Relaxed surfaces of Sc2ZrN2 (Immm)

Miller indices refer to the conventional cell with roughly a = 3.2 Å, b = 4.5 Å, c = 9.9 Å. A slab's termination, or an adsorbate's site, needn't be the most stable one. Unless it was free, the lattice is the bulk crystal's, which may come from another functional.

A (010) slab with N added as an adsorbate (N17Sc16Zr8), relaxed in RPBE with the first 20 atoms held:
41
Lattice="6.4926 0 0 0 9.9068 0 0 0 21.7993" pbc="T T F"
N 1.623 1.61 6.242
N 4.869 1.61 6.242
N 1.623 8.297 6.242
N 4.869 8.297 6.242
Sc 0 3.085 6.288
Sc 3.246 3.085 6.288
Sc 0 6.822 6.288
Sc 3.246 6.822 6.288
Zr 0 0 6.391
Zr 3.246 0 6.391
Sc 1.623 1.803 8.549
Sc 4.869 1.803 8.549
N 0 3.3 8.487
N 3.246 3.3 8.487
Zr 1.623 4.953 8.456
Zr 4.869 4.953 8.456
N 0 6.607 8.487
N 3.246 6.607 8.487
Sc 1.623 8.103 8.549
Sc 4.869 8.103 8.549
Sc 0 3.17 10.744
Sc 0 6.736 10.744
Zr 3.246 0 10.789
N 1.616 1.652 10.815
N 4.877 1.652 10.815
Sc 3.246 3.14 10.776
Sc 3.246 6.766 10.776
N 1.616 8.254 10.815
N 4.877 8.254 10.815
Zr 0 0 10.885
Sc 1.554 1.758 13.009
Sc 4.939 1.758 13.009
N 0 3.332 13.045
Zr 1.645 4.953 12.959
Zr 4.848 4.953 12.959
N 0 6.575 13.045
Sc 1.554 8.149 13.009
Sc 4.939 8.148 13.009
N 0 0 13.075
N 3.246 3.352 13.082
N 3.247 6.554 13.082

A (010) slab with O added as an adsorbate (N16OSc16Zr8), relaxed in RPBE with the first 20 atoms held:
41
Lattice="6.4926 0 0 0 9.9068 0 0 0 21.7993" pbc="T T F"
N 1.623 1.61 6.242
N 4.869 1.61 6.242
N 1.623 8.297 6.242
N 4.869 8.297 6.242
Sc 0 3.085 6.288
Sc 3.246 3.085 6.288
Sc 0 6.822 6.288
Sc 3.246 6.822 6.288
Zr 0 0 6.391
Zr 3.246 0 6.391
Sc 1.623 1.803 8.549
Sc 4.869 1.803 8.549
N 0 3.3 8.487
N 3.246 3.3 8.487
Zr 1.623 4.953 8.456
Zr 4.869 4.953 8.456
N 0 6.607 8.487
N 3.246 6.607 8.487
Sc 1.623 8.103 8.549
Sc 4.869 8.103 8.549
Sc 3.246 3.167 10.74
Sc 3.246 6.741 10.74
Zr -0.001 0 10.778
Zr 3.246 0.001 10.825
N 1.631 1.653 10.814
N 4.861 1.653 10.814
Sc 0 3.151 10.765
Sc 0 6.757 10.765
N 1.631 8.255 10.814
N 4.861 8.255 10.814
Zr 1.606 4.954 12.935
Zr 4.886 4.954 12.935
Sc 1.664 1.801 12.992
Sc 4.828 1.801 12.992
N 3.246 3.321 13.044
N 3.246 6.588 13.044
Sc 1.664 8.108 12.992
Sc 4.828 8.108 12.992
O 3.246 0.001 13.098
N 0 3.328 13.076
N 0 6.581 13.077
